Relaxed structures from a DFT study of the reaction Si-H + H2O → Si-OH + H2 of one molecule with one Si-H bond in hydrogenated amorphous silicon carbonitride (SiCN:H) with 21% H (modelled as Si46N32C26H28)

They can include metastable forms, forms that only their symmetry keeps from distorting, and reference structures, such as a clean host or a free molecule. Many lattices were held, and may come from another functional. Learned potentials proposed many of the starting structures, and made any amorphous part.

A cell of the film after the reaction, with the volatile product taken out (26 C, 28 H, 32 N, 1 O and 46 Si atoms), relaxed in r2SCAN+rVV10:
133
Lattice="11.1336 0.1343 0.0898 0.134 11.1444 -0.0813 0.0886 -0.0813 11.3627" pbc="T T T"
H 3.181 3.163 0.079
C 9.536 6.272 0.146
H 4.342 6.64 0.228
H 1.143 1.595 0.301
H 10.246 5.471 0.385
Si 7.77 5.925 0.415
H 8.575 1.453 0.52
C 10.964 10.121 0.485
C 4.806 10.665 0.475
Si 1.566 10.344 0.618
N 6.996 7.443 0.843
Si 3.502 1.087 1.003
Si 6.258 3.517 1.018
C 9.708 7.552 1.015
C 8.241 10.243 1.034
C 1.64 0.97 1.054
Si 6.672 11.187 1.117
Si 4.109 8.885 1.261
N 7.61 4.548 1.484
N 6.43 1.851 1.557
Si 8.029 8.539 1.636
Si 9.849 10.596 1.834
H 4.982 5.375 1.863
H 1.072 6.266 1.984
C 2.467 9.449 2.006
H 3.976 3.976 2.162
C 5.015 4.325 2.2
N 10.26 0.973 2.583
Si 10.13 7.261 2.693
N 4.829 8.26 2.749
N 6.325 10.887 2.72
Si 0.92 1.273 2.766
C 3.779 1.312 2.815
N 0.51 6.349 2.83
Si 5.565 1.276 2.998
Si 8.428 4.636 3.084
N 10.474 9.114 3.132
N 1.676 3.026 3.235
N 9.893 3.77 3.193
Si 3.253 10.737 3.327
N 8.837 6.297 3.396
Si 1.14 9.295 3.401
Si 5.882 9.482 3.466
C 7.558 8.687 3.627
Si 9.682 2.089 3.706
C 1.486 11.018 3.893
Si 5.547 4.577 4.041
Si 3.111 2.523 4.133
Si 0.329 3.782 4.101
N 3.035 6.177 4.08
H 10.088 9.336 4.061
H 8.162 9.49 4.064
Si 4.341 7.314 4.179
Si 1.385 6.575 4.281
Si 7.611 7.031 4.428
C 5.855 6.357 4.492
C 4.54 10.23 4.528
N 5.771 1.577 4.639
C 7.265 3.995 4.56
N 11.049 2.358 4.76
N 1.295 8.237 4.771
N 8.677 1.475 5.018
C 4.233 3.812 5.204
Si 7.161 2.245 5.307
Si 4.537 0.679 5.505
N 2.921 1.44 5.516
Si 2.946 5.089 5.482
C 0.964 5.166 5.474
H 5.803 6.201 5.585
Si 1.491 0.395 5.715
H 10.074 4.425 6.035
N 8.218 6.508 6.007
C 3.924 7.986 6.033
Si 10.019 2.049 6.073
H 6.438 8.945 6.109
Si 5.017 9.431 6.112
Si 7.809 4.803 6.241
Si 2.155 8.553 6.288
C 9.394 3.77 6.594
N 11.193 0.954 6.731
H 4.232 7.178 6.701
N 2.256 10.239 6.658
H 3.241 5.685 6.792
H 7.867 7.053 6.798
N 6.505 2.212 6.949
H 10.161 9.416 6.929
Si 5.303 3.504 7.021
C 5.039 11.061 7.035
Si 0.589 5.84 7.408
N 6.474 4.746 7.471
H 8.7 0.099 7.573
C 1.089 7.704 7.627
Si 6.322 0.784 7.949
Si 3.358 10.903 7.879
H 2.442 2.098 8.065
Si 10.829 9.126 8.231
Si 0.375 0.896 8.318
Si 9.789 3.907 8.345
O 1.676 4.865 8.256
C 8.045 0.289 8.439
N 4.391 3.203 8.457
H 3.538 3.762 8.533
N 10.285 5.577 8.533
H 1.753 7.601 8.508
C 2.177 1.182 8.598
N 10.459 2.357 8.822
H 1.328 4.696 9.143
N 3.95 9.835 9.094
N 11.138 10.695 9.059
N 8.347 3.563 9.215
Si 6.934 4.538 9.258
Si 8.828 1.899 9.407
C 9.638 8.386 9.484
N 5.637 0.925 9.583
Si 9.276 6.574 9.634
Si 8.354 9.887 9.649
H 2.381 1.363 9.657
H 3.244 9.43 9.704
C 7.368 6.172 9.928
N 6.688 9.293 9.938
Si 4.968 2.479 9.959
Si 5.293 10.437 10.049
H 3.791 7.658 10.369
Si 10.134 10.923 10.54
N 6.07 3.649 10.596
Si 6.367 7.675 10.632
H 0.837 7.542 10.721
H 2.308 9.848 10.739
C 9.391 1.48 11.086
Si 10.694 8.397 11.144
N 3.83 2.263 11.207
C 4.53 7.573 11.173
H 10.101 2.264 11.363

A cell of the film with the gas or its products, at a minimum along the reaction's path (26 C, 30 H, 32 N, 1 O and 46 Si atoms), relaxed in r2SCAN+rVV10:
135
Lattice="11.2932 -0.0652 0.0186 -0.0687 11.1147 0.2766 0.0202 0.2723 11.0325" pbc="T T T"
N 8.817 1.568 0.192
Si 1.466 2.76 0.441
N 8.237 5.83 0.384
C 5.549 1.401 0.472
N 2.669 10.984 0.511
Si 6.922 9.112 0.616
C 5.239 9.812 0.697
Si 9.895 2.869 0.766
C 4.552 4.483 0.782
N 11.072 10.878 0.847
Si 2.922 5.451 0.853
H 10.887 7.317 0.948
Si 4.292 8.234 1.12
N 11.197 6.37 1.158
H 9.21 8.958 1.177
C 8.538 9.832 1.227
C 5.977 7.34 1.355
N 0.101 2.345 1.465
C 2.822 2.252 1.533
Si 4.582 2.731 1.47
Si 5.719 0.048 1.792
Si 2.78 0.458 1.895
Si 5.616 5.394 1.887
Si 0.011 0.695 2.112
H 10.561 4.287 2.097
Si 8.351 5.37 2.07
C 9.553 3.935 2.242
N 6.969 4.397 2.278
H 2.497 2.763 2.45
N 3.468 8.331 2.668
C 2.254 5.741 2.772
Si 0.393 6.196 2.761
N 1.419 0.125 2.89
N 8.02 6.857 3.031
Si 8.526 10.621 2.962
C 4.174 11.122 3.121
N 6.931 11.088 3.14
Si 6.293 7.349 3.248
C 9.91 0.747 3.29
C 5.046 2.764 3.297
H 11.253 4.851 3.299
C 5.007 6.001 3.456
Si 9.755 2.627 3.605
Si 6.819 3.282 3.605
Si 3.441 6.883 3.625
Si 4.068 9.456 3.828
H 1.78 3.191 3.876
C 10.731 7.246 4
H 11.189 8.244 4.074
N 5.727 8.793 4.067
N 8.168 2.532 4.237
Si 4.541 1.205 4.252
Si 4.816 4.365 4.314
Si 2.184 4.552 4.26
Si 8.878 7.605 4.329
C 8.662 9.524 4.512
N 6.327 4.205 4.933
Si 6.757 10.005 4.862
Si 1.744 11.041 4.876
N 2.798 9.649 5.045
C 5.811 0.344 5.328
C 2.939 1.257 5.261
N 10.474 3.014 5.294
N 1.053 5.172 5.305
Si 9.694 10.971 5.301
H 2.494 2.238 5.388
N 3.546 4.466 5.412
N 3.404 7.146 5.418
Si 0.02 6.537 5.545
N 7.918 6.798 5.624
H 6.572 1.048 5.679
Si 8.813 2.625 5.838
Si 7.054 5.267 5.942
C 0.177 11.011 5.934
H 0.256 0.942 6.016
H 7.553 7.545 6.23
Si 2.541 8.427 6.238
H 6.866 9.283 6.24
H 3.198 0.916 6.276
N 8.888 0.884 6.342
Si 0.234 4.083 6.346
N 8.166 4.077 6.514
Si 3.874 5.851 6.517
C 0.817 7.854 6.523
H 5.22 11.131 6.511
H 0.039 8.59 6.747
H 0.336 10.421 6.843
N 5.67 5.763 6.973
C 10.659 5.501 7.055
H 6.331 9.783 7.49
Si 9.217 4.657 7.686
Si 0.781 6.54 7.821
N 1.157 3.59 7.896
C 2.663 6.016 8.042
H 6.909 7.801 7.951
C 3.06 8.86 8.039
Si 8.847 1.084 8.083
H 4.146 9.012 8.151
H 2.634 9.856 8.244
C 9.65 2.781 8.293
H 4.535 3.305 8.346
Si 6.617 6.407 8.268
O 5.968 10.048 8.369
N 8.197 5.662 8.644
H 6.626 0.571 8.684
Si 2.496 4.415 8.916
N 7.337 1.252 8.99
H 6.393 9.434 9.006
Si 11.275 3.032 9.11
H 10.451 10.623 9.128
H 4.311 0.486 9.155
H 9.039 2.893 9.191
N 4.163 3.79 9.167
Si 2.527 7.528 9.297
N 9.594 11.079 9.44
C 0.632 7.179 9.513
H 11.246 7.972 9.626
H 1.056 10.637 9.574
H 8.268 8.733 9.738
N 5.884 6.208 9.795
N 1.055 2.082 10.052
Si 5.402 4.552 10.174
Si 8.425 4.914 10.18
N 7.394 8.543 10.22
N 7.017 3.801 10.287
C 10.283 4.333 10.366
Si 1.213 0.406 10.481
Si 7.171 2.096 10.513
H 4.317 7.003 10.49
Si 4.416 0.359 10.621
Si 0.226 5.793 10.713
C 1.776 4.74 10.765
Si 9.557 0.23 10.906
Si 6.931 7.048 10.903
C 3.389 7.376 10.969

A cell of the film with the gas or its products, at a minimum along the reaction's path (26 C, 30 H, 32 N, 1 O and 46 Si atoms), relaxed in r2SCAN+rVV10:
135
Lattice="11.2932 -0.0652 0.0186 -0.0687 11.1147 0.2766 0.0202 0.2723 11.0325" pbc="T T T"
N 8.747 1.584 0.185
C 5.406 1.461 0.405
N 8.184 5.869 0.41
Si 1.393 2.785 0.469
N 2.593 11.005 0.514
Si 6.852 9.178 0.588
C 5.166 9.857 0.697
Si 9.824 2.882 0.779
C 4.475 4.511 0.812
Si 2.856 5.484 0.877
N 11.003 10.89 0.871
H 10.789 7.348 0.957
Si 4.243 8.269 1.123
N 11.143 6.419 1.176
H 9.11 8.966 1.248
C 8.452 9.852 1.289
C 5.919 7.369 1.359
N 0.025 2.353 1.485
Si 4.494 2.762 1.479
C 2.741 2.276 1.563
Si 5.648 0.138 1.743
Si 2.714 0.48 1.903
Si 5.56 5.423 1.894
H 10.512 4.315 2.094
Si 8.29 5.398 2.095
Si 11.234 0.635 2.157
C 9.507 3.963 2.259
N 6.913 4.418 2.272
H 2.412 2.768 2.488
N 6.98 0.359 2.655
N 3.435 8.362 2.68
C 2.184 5.778 2.796
Si 0.324 6.262 2.786
N 1.361 0.139 2.907
Si 8.369 10.726 2.996
N 7.936 6.88 3.09
C 4.121 11.155 3.109
Si 6.229 7.401 3.223
C 9.852 0.761 3.329
C 4.988 2.796 3.306
H 11.138 4.943 3.35
C 4.956 6.039 3.464
Si 9.72 2.652 3.625
Si 6.774 3.286 3.59
Si 3.392 6.914 3.637
Si 4.033 9.502 3.823
H 1.727 3.22 3.915
C 10.678 7.333 4.031
H 11.144 8.326 4.115
N 5.71 8.863 4.06
Si 4.516 1.216 4.24
N 8.137 2.587 4.262
Si 4.779 4.401 4.318
Si 2.134 4.584 4.283
Si 8.813 7.645 4.359
C 8.496 9.584 4.582
N 6.305 4.251 4.909
Si 1.703 11.061 4.89
N 2.769 9.674 5.054
Si 6.663 9.891 5.136
C 5.868 0.417 5.277
C 2.926 1.261 5.277
N 10.432 3.044 5.325
N 1.006 5.21 5.33
Si 9.627 10.997 5.326
H 6.682 1.137 5.36
H 2.506 2.251 5.428
N 3.508 4.492 5.423
N 3.382 7.171 5.434
Si -0.027 6.578 5.565
N 8.014 6.742 5.686
Si 8.773 2.644 5.859
C 0.125 11.028 5.944
H 0.193 0.971 5.995
Si 7.034 5.25 5.968
H 5.489 0.265 6.299
H 3.189 0.894 6.282
Si 2.527 8.452 6.25
N 8.843 0.91 6.367
Si 0.188 4.119 6.369
Si 3.832 5.869 6.53
C 0.8 7.883 6.544
N 8.088 4.038 6.598
H 8.343 7.074 6.599
H 6.656 8.317 6.685
O 6.497 9.27 6.66
H 0.044 8.642 6.754
H 0.29 10.475 6.876
N 5.634 5.764 6.985
C 10.6 5.53 7.082
H 8.972 8.89 7.608
Si 9.175 4.632 7.737
Si 0.738 6.567 7.84
N 1.108 3.622 7.919
H 9.432 8.383 7.915
Si 8.796 1.09 8.108
C 2.619 6.041 8.059
H 6.865 7.764 8.111
C 3.084 8.875 8.052
H 4.184 8.935 8.134
C 9.613 2.778 8.335
Si 6.547 6.371 8.316
H 2.724 9.892 8.267
H 4.476 3.362 8.351
H 6.419 0.93 8.542
N 8.145 5.659 8.665
Si 2.441 4.445 8.942
N 7.267 1.243 9.01
H 4.237 0.424 9.123
Si 11.231 3.053 9.134
H 9.015 2.886 9.243
N 4.104 3.818 9.188
H 10.347 10.593 9.17
Si 2.494 7.551 9.312
C 0.593 7.214 9.53
H 7.992 8.868 9.543
N 9.518 11.094 9.483
H 11.213 8.01 9.648
H 0.978 10.665 9.583
N 5.824 6.205 9.839
N 0.997 2.105 10.079
Si 5.338 4.559 10.217
Si 8.368 4.941 10.216
N 7.304 8.584 10.228
N 6.96 3.821 10.318
C 10.228 4.362 10.387
Si 1.134 0.425 10.498
Si 7.092 2.116 10.537
H 4.267 7.019 10.518
Si 4.329 0.379 10.607
Si 0.169 5.829 10.735
C 1.712 4.767 10.79
Si 6.882 7.097 10.908
Si 9.48 0.233 10.951
C 3.336 7.401 10.986

A cell of the film after the reaction, with the volatile product taken out (26 C, 28 H, 32 N, 1 O and 46 Si atoms), relaxed in r2SCAN+rVV10:
133
Lattice="11.2932 -0.0652 0.0186 -0.0687 11.1147 0.2766 0.0202 0.2723 11.0325" pbc="T T T"
N 8.747 1.58 0.179
C 5.405 1.461 0.405
N 8.183 5.871 0.408
Si 1.393 2.784 0.468
N 2.593 11.005 0.513
Si 6.849 9.179 0.586
C 5.165 9.858 0.696
Si 9.822 2.88 0.775
C 4.473 4.514 0.811
Si 2.854 5.485 0.876
N 11.001 10.889 0.864
H 10.795 7.349 0.955
Si 4.241 8.272 1.123
N 11.138 6.416 1.176
H 9.108 8.963 1.242
C 8.451 9.85 1.283
C 5.919 7.374 1.36
N 0.024 2.352 1.481
Si 4.493 2.765 1.479
C 2.741 2.275 1.563
Si 5.646 0.138 1.743
Si 2.714 0.478 1.902
Si 5.557 5.428 1.893
H 10.509 4.315 2.088
Si 8.288 5.4 2.094
Si 11.231 0.634 2.152
C 9.504 3.962 2.254
N 6.909 4.42 2.268
H 2.411 2.767 2.487
N 6.979 0.353 2.654
N 3.439 8.366 2.684
C 2.181 5.781 2.795
Si 0.321 6.259 2.785
N 1.358 0.137 2.902
Si 8.37 10.723 2.991
N 7.932 6.879 3.096
C 4.12 11.155 3.11
Si 6.226 7.404 3.229
C 9.851 0.761 3.324
C 4.987 2.8 3.306
H 11.14 4.937 3.346
C 4.952 6.043 3.463
Si 9.717 2.651 3.619
Si 6.773 3.291 3.587
Si 3.388 6.918 3.637
Si 4.034 9.504 3.832
H 1.727 3.223 3.912
C 10.678 7.329 4.03
H 11.148 8.321 4.114
N 5.709 8.86 4.087
Si 4.513 1.219 4.238
N 8.134 2.587 4.256
Si 4.779 4.406 4.319
Si 2.134 4.587 4.282
Si 8.815 7.647 4.36
C 8.5 9.584 4.574
N 6.309 4.263 4.903
Si 1.698 11.063 4.886
N 2.762 9.676 5.056
Si 6.674 9.897 5.146
C 5.856 0.415 5.279
C 2.92 1.266 5.271
N 10.43 3.045 5.319
N 1.006 5.209 5.331
Si 9.625 10.998 5.322
H 6.667 1.135 5.389
H 2.499 2.255 5.42
N 3.509 4.494 5.422
N 3.368 7.173 5.435
Si 11.259 6.508 5.585
N 8.033 6.743 5.696
Si 8.77 2.643 5.852
C 0.123 11.03 5.941
H 0.191 0.971 5.996
Si 7.039 5.254 5.97
H 5.463 0.251 6.294
H 3.182 0.901 6.278
Si 2.511 8.454 6.252
N 8.841 0.913 6.36
Si 0.187 4.114 6.366
Si 3.829 5.872 6.53
N 8.086 4.033 6.597
H 8.403 7.038 6.607
C 0.783 7.882 6.551
O 6.573 9.326 6.694
H 6.806 8.39 6.764
H 0.016 8.63 6.778
H 0.29 10.472 6.87
N 5.633 5.765 6.983
C 10.597 5.521 7.083
Si 9.173 4.621 7.74
Si 0.733 6.56 7.842
N 1.109 3.618 7.916
Si 8.793 1.081 8.102
C 2.616 6.041 8.059
H 6.873 7.762 8.113
C 3.073 8.875 8.051
H 4.175 8.933 8.13
C 9.612 2.768 8.337
Si 6.546 6.37 8.313
H 2.716 9.893 8.268
H 4.475 3.357 8.353
H 6.421 0.903 8.547
N 8.142 5.654 8.663
Si 2.44 4.444 8.941
N 7.265 1.236 9.008
H 4.235 0.427 9.123
Si 11.232 3.05 9.132
H 9.021 2.872 9.25
N 4.103 3.818 9.188
H 10.363 10.607 9.164
Si 2.487 7.551 9.313
C 0.587 7.21 9.529
H 7.984 8.878 9.537
N 9.513 11.076 9.472
H 11.199 8.001 9.635
H 0.98 10.667 9.578
N 5.823 6.207 9.837
N 1 2.105 10.077
Si 5.337 4.56 10.216
Si 8.366 4.94 10.215
N 7.301 8.586 10.224
N 6.958 3.82 10.316
C 10.226 4.361 10.383
Si 1.135 0.425 10.495
Si 7.09 2.113 10.533
H 4.263 7.022 10.517
Si 4.328 0.381 10.606
Si 0.166 5.827 10.734
C 1.711 4.767 10.789
Si 9.478 0.228 10.942
Si 6.881 7.1 10.906
C 3.332 7.404 10.987

A cell of the film after the reaction, with the volatile product taken out (26 C, 28 H, 32 N, 1 O and 46 Si atoms), relaxed in r2SCAN+rVV10:
133
Lattice="11.2932 -0.0652 0.0186 -0.0687 11.1147 0.2766 0.0202 0.2723 11.0325" pbc="T T T"
N 8.758 1.581 0.185
N 8.174 5.856 0.395
C 5.487 1.428 0.486
Si 1.406 2.783 0.455
N 2.618 11.015 0.511
Si 6.859 9.159 0.587
C 5.179 9.843 0.738
Si 9.835 2.889 0.769
C 4.491 4.503 0.81
Si 2.865 5.474 0.879
N 11.02 10.895 0.852
H 10.797 7.333 0.968
Si 4.247 8.257 1.148
N 11.137 6.397 1.18
H 9.122 8.98 1.194
C 8.466 9.866 1.234
C 5.928 7.365 1.375
N 0.039 2.36 1.471
Si 4.519 2.756 1.493
C 2.759 2.271 1.552
Si 5.664 0.079 1.821
Si 2.722 0.477 1.907
Si 5.565 5.427 1.9
Si 11.244 0.645 2.139
H 10.508 4.31 2.093
Si 8.295 5.399 2.08
C 9.5 3.959 2.245
N 6.914 4.423 2.29
H 2.431 2.779 2.47
N 3.428 8.361 2.697
C 2.194 5.773 2.791
Si 0.332 6.23 2.785
N 6.94 0.037 2.891
N 1.361 0.134 2.897
Si 8.452 10.652 2.974
N 7.971 6.88 3.051
C 4.113 11.151 3.141
C 9.853 0.772 3.299
C 4.989 2.791 3.316
H 11.181 4.888 3.328
Si 6.247 7.384 3.27
C 4.956 6.031 3.473
Si 9.705 2.654 3.611
Si 6.766 3.311 3.618
Si 3.391 6.91 3.644
H 1.709 3.23 3.889
Si 4.031 9.487 3.856
C 10.681 7.286 4.028
H 11.131 8.288 4.091
N 5.688 8.829 4.119
N 8.121 2.57 4.249
Si 4.471 1.239 4.268
Si 4.764 4.395 4.328
Si 2.125 4.585 4.277
Si 8.82 7.628 4.356
C 8.595 9.551 4.517
N 6.275 4.233 4.947
Si 6.718 10.03 4.944
Si 1.685 11.059 4.886
N 2.756 9.68 5.073
C 5.742 0.386 5.348
C 2.865 1.29 5.266
N 10.428 3.052 5.303
N 1.005 5.213 5.329
Si 9.633 10.991 5.307
H 2.406 2.266 5.377
N 3.491 4.488 5.424
N 3.355 7.168 5.438
Si -0.025 6.581 5.571
H 6.52 1.092 5.66
N 7.862 6.824 5.651
Si 8.772 2.663 5.849
C 0.116 11.036 5.94
H 0.195 0.973 6.005
Si 7.001 5.298 5.956
H 7.499 7.595 6.239
N 8.838 0.924 6.344
H 3.114 0.964 6.289
Si 2.506 8.451 6.257
Si 0.18 4.121 6.362
N 8.112 4.105 6.53
Si 3.821 5.868 6.534
O 6.967 9.371 6.521
C 0.782 7.894 6.559
H 5.167 11.2 6.558
H 0.005 8.632 6.78
H 0.274 10.462 6.859
N 5.605 5.769 6.991
C 10.607 5.54 7.076
H 6.244 9.524 7.142
Si 9.159 4.693 7.701
Si 0.731 6.57 7.847
N 1.101 3.62 7.91
H 6.776 7.824 8.031
Si 8.796 1.1 8.081
C 2.61 6.039 8.063
C 3.09 8.859 8.06
H 4.192 8.863 8.156
C 9.594 2.805 8.299
H 4.477 3.389 8.332
Si 6.537 6.42 8.294
H 2.776 9.89 8.284
H 6.409 1.032 8.509
N 8.128 5.684 8.657
Si 2.435 4.439 8.939
N 7.273 1.233 9.009
Si 11.215 3.059 9.119
H 10.382 10.638 9.129
H 4.313 0.449 9.165
H 8.974 2.923 9.19
N 4.101 3.807 9.189
Si 2.488 7.541 9.326
N 9.54 11.112 9.45
C 0.59 7.213 9.538
H 7.989 8.841 9.533
H 1.01 10.666 9.573
H 11.204 8.004 9.652
N 5.817 6.211 9.825
N 1 2.109 10.062
Si 5.34 4.566 10.204
Si 8.362 4.942 10.193
N 7.289 8.576 10.214
N 6.957 3.815 10.301
C 10.225 4.36 10.373
Si 1.158 0.433 10.485
Si 7.114 2.115 10.537
H 4.271 7.021 10.523
Si 4.372 0.374 10.649
Si 0.169 5.821 10.733
C 1.718 4.765 10.787
Si 9.504 0.241 10.916
Si 6.871 7.087 10.905
C 3.34 7.398 10.998

A cell of the film with the gas or its products, at a minimum along the reaction's path (26 C, 30 H, 32 N, 1 O and 46 Si atoms), relaxed in r2SCAN+rVV10:
135
Lattice="11.2786 -0.0256 -0.1867 -0.0251 11.1966 0.0234 -0.1869 0.023 10.8884" pbc="T T T"
N 6.65 1.073 0.17
Si 1.966 2.684 0.194
Si 3.719 5.76 0.245
H 0.204 6.143 0.189
H 0.338 9.6 0.169
Si 4.782 0.882 0.289
Si 7.139 5.468 0.454
H 2.484 8.01 0.514
C 0.912 1.144 0.588
Si 0.518 4.742 0.555
C 3.53 7.696 0.68
H 1.611 0.336 0.877
Si 9.168 2.998 0.886
N 7.744 3.933 0.976
H 5.258 4.164 1.025
C 2.371 4.447 0.989
Si 7.036 8.353 1.001
N 7.749 9.964 0.978
C 5.329 5.271 1.093
N 10.518 4.034 1.369
N 7.865 6.851 1.381
H 10.596 10.403 1.376
Si 10.797 0.67 1.583
H 4.61 0.99 1.745
Si 7.573 0.241 1.828
H 7.201 3.656 1.792
C 9.027 1.41 1.923
N 5.844 8.54 2.222
H 2.638 1.312 2.332
Si 4.138 8.236 2.377
Si 2.707 3.956 2.758
Si 10.572 4.532 3.023
Si 5.262 5.498 2.964
C 2.795 2.101 3.059
Si 8.205 6.436 3.066
H 9.529 9.011 3.245
N 7.021 5.154 3.45
N 9.94 6.122 3.357
N 4.247 6.909 3.445
N 3.461 9.601 3.353
C 0.026 1.076 3.472
H 3.726 1.908 3.586
C 6.806 10.829 3.638
Si 9.638 1.814 3.673
C 1.074 4.196 3.717
N 4.151 4.372 3.66
Si 6.633 8.88 3.738
N 9.398 3.531 3.864
Si 1.246 2.304 4.035
C 10.113 9.027 4.177
Si 4.824 10.454 4.266
H 7.148 2.763 4.446
C 7.69 7.546 4.448
Si 10.671 7.234 4.528
Si 10.826 10.769 4.484
Si 7.849 4.049 4.56
Si 2.614 9.648 4.986
H 5.588 2.977 5.096
N 0.979 6.877 5.141
Si 4.386 7.44 5.089
C 5.458 8.941 5.094
C 9.474 0.737 5.177
Si 7.757 0.056 5.328
H 5.975 1.248 5.331
Si 1.26 5.171 5.259
H 10.616 3.79 5.405
Si 4.271 4.664 5.389
Si 8.875 8.445 5.547
C 3.703 11.186 5.504
C 1.029 10.44 5.635
N 1.408 2.146 5.739
N 5.243 6.046 5.673
H 4.163 2.462 5.877
Si 6.895 6.422 5.938
C 5.01 3.158 6.008
Si 2.116 0.654 6.068
N 6.659 1.123 6.076
N 2.781 5.04 6.096
N 9.858 7.091 6.148
C 3.033 8.181 6.1
C -0.101 4.469 6.276
C 7.932 4.909 6.297
C 7.979 9.782 6.489
Si 6.304 9.049 6.678
Si 9.752 5.401 6.777
Si 1.51 7.457 6.769
H 3.638 8.605 6.914
Si 9.842 1.04 7
Si 0.775 3.053 7.056
Si 5.971 2.204 7.25
N 6.75 7.496 7.307
Si 4.059 11.024 7.303
H 8.515 1.295 7.527
Si 0.687 10.273 7.503
N 10.825 2.213 7.749
N 5.159 9.792 7.673
N 0.706 8.602 7.805
N 10.33 10.738 7.771
C 2.245 0.186 7.903
Si 2.7 5.002 7.872
N 1.464 6.182 7.946
H 11.069 8.22 7.909
C 4.71 1.304 8.155
C 2.213 3.28 8.168
Si 7.803 4.418 8.231
Si 8.746 10.044 8.181
N 9.53 4.612 8.393
N 7.059 2.822 8.462
H 5.432 9.842 8.64
Si 3.036 1.727 8.726
H 4.424 6.393 8.905
H 1.177 6.531 8.857
N 8.792 8.46 8.917
H 5.208 0.806 8.985
Si 7.292 7.507 8.956
Si 10.279 3.192 9.076
H 1.67 3.576 9.075
H 3.523 8.633 9.108
C 3.888 5.488 9.234
H 6.063 5.719 9.214
N 7.699 11.107 9.204
H 4.618 4.665 9.3
C 7.135 5.704 9.456
Si 7.609 1.616 9.667
H 9.401 8.399 9.741
H 0.674 8.82 9.823
N 9.112 2.414 10.137
N 0.398 3.583 10.205
C 6.205 8.44 10.152
Si 4.351 8.772 10.328
H 0.431 0.92 10.437
Si 6.604 10.389 10.432
N 3.249 1.872 10.472
N 4.768 10.475 10.64
O 0.25 8.729 10.698

A cell of the film with the gas or its products, at a minimum along the reaction's path (26 C, 30 H, 32 N, 1 O and 46 Si atoms), relaxed in r2SCAN+rVV10:
135
Lattice="11.2786 -0.0256 -0.1867 -0.0251 11.1966 0.0234 -0.1869 0.023 10.8884" pbc="T T T"
N 6.582 1.113 0.206
Si 1.887 2.707 0.246
Si 3.625 5.725 0.348
H 0.148 6.176 0.274
Si 4.718 0.95 0.358
Si 7.051 5.485 0.496
C 0.839 1.169 0.625
Si 0.447 4.761 0.62
H 2.409 7.986 0.607
C 3.449 7.669 0.77
H 1.53 0.354 0.909
Si 9.095 3.02 0.931
N 7.672 3.958 1.021
Si 6.937 8.379 1.027
N 7.667 9.983 1.002
H 5.197 4.162 1.112
C 2.282 4.448 1.078
C 5.254 5.27 1.168
N 10.442 4.056 1.42
N 7.777 6.879 1.408
H 10.532 10.409 1.388
Si 10.726 0.674 1.611
H 4.569 1.127 1.809
H 7.126 3.675 1.833
Si 7.505 0.261 1.863
C 8.955 1.428 1.96
N 5.765 8.565 2.262
H 2.57 1.331 2.388
Si 4.067 8.246 2.437
Si 2.63 3.962 2.836
Si 5.194 5.512 3.028
C 2.719 2.111 3.127
Si 10.5 4.552 3.073
Si 8.133 6.462 3.098
H 9.456 9.032 3.294
N 9.867 6.146 3.386
N 3.395 9.639 3.367
C -0.053 1.09 3.503
N 6.954 5.178 3.502
N 4.189 6.925 3.503
Si 9.566 1.834 3.707
H 3.643 1.912 3.664
N 4.077 4.394 3.727
C 6.738 10.855 3.669
C 0.994 4.202 3.78
Si 6.566 8.907 3.771
N 9.329 3.551 3.911
Si 1.161 2.312 4.085
C 10.048 9.046 4.221
Si 4.757 10.484 4.29
H 7.077 2.784 4.481
C 7.623 7.575 4.478
Si 10.746 10.796 4.519
Si 7.781 4.068 4.606
Si 10.598 7.246 4.572
Si 2.524 9.696 4.979
Si 4.316 7.476 5.132
C 5.392 8.974 5.126
C 9.4 0.769 5.216
H 5.538 3.027 5.154
N 0.902 6.871 5.176
Si 1.191 5.177 5.319
Si 7.687 0.088 5.362
H 5.905 1.288 5.367
C 3.658 0.026 5.5
H 10.541 3.823 5.462
Si 4.202 4.696 5.453
Si 8.809 8.467 5.589
N 5.177 6.082 5.728
C 0.954 10.483 5.661
N 1.32 2.162 5.79
H 4.111 2.494 5.915
Si 6.84 6.447 5.963
Si 2.046 0.676 6.113
N 6.579 1.143 6.117
C 4.952 3.194 6.064
C 2.929 8.24 6.064
C 11.106 4.469 6.152
N 2.713 5.056 6.162
N 9.771 7.099 6.177
C 7.861 4.926 6.34
C 7.919 9.815 6.521
Si 6.251 9.084 6.702
Si 9.677 5.427 6.825
Si 1.444 7.485 6.783
H 3.509 8.721 6.858
Si 9.758 1.071 7.043
Si 0.688 3.068 7.105
Si 5.905 2.232 7.299
N 6.742 7.535 7.322
Si 4.026 11.068 7.308
Si 0.583 10.284 7.521
H 8.426 1.316 7.56
N 0.579 8.621 7.739
N 5.101 9.822 7.695
N 10.733 2.243 7.8
H 4.607 7.152 7.763
N 10.246 10.773 7.816
C 2.184 0.192 7.942
Si 2.635 5.006 7.949
N 1.467 6.253 8.012
H 4.061 7.514 8.103
H 11.1 8.206 8.11
C 4.639 1.334 8.2
C 2.12 3.282 8.206
Si 8.661 10.082 8.22
Si 7.729 4.449 8.274
N 9.452 4.649 8.446
N 6.992 2.852 8.507
H 5.304 9.738 8.678
Si 2.96 1.746 8.771
H 1.283 6.681 8.916
H 2.772 9.681 8.887
H 5.127 0.813 9.023
Si 7.187 7.54 8.996
N 8.687 8.509 9.002
Si 10.203 3.229 9.126
H 1.589 3.575 9.12
H 5.971 5.698 9.247
H 4.468 6.115 9.159
N 7.614 11.141 9.242
O 3.021 8.845 9.326
C 3.786 5.308 9.402
H 4.384 4.392 9.543
C 7.041 5.731 9.496
Si 7.538 1.649 9.71
H 9.134 8.55 9.923
N 9.04 2.445 10.183
C 6.068 8.481 10.179
N 0.325 3.623 10.254
H 0.356 0.943 10.476
N 3.176 1.906 10.517
Si 4.206 8.851 10.457
Si 6.508 10.431 10.471
N 4.687 10.526 10.761
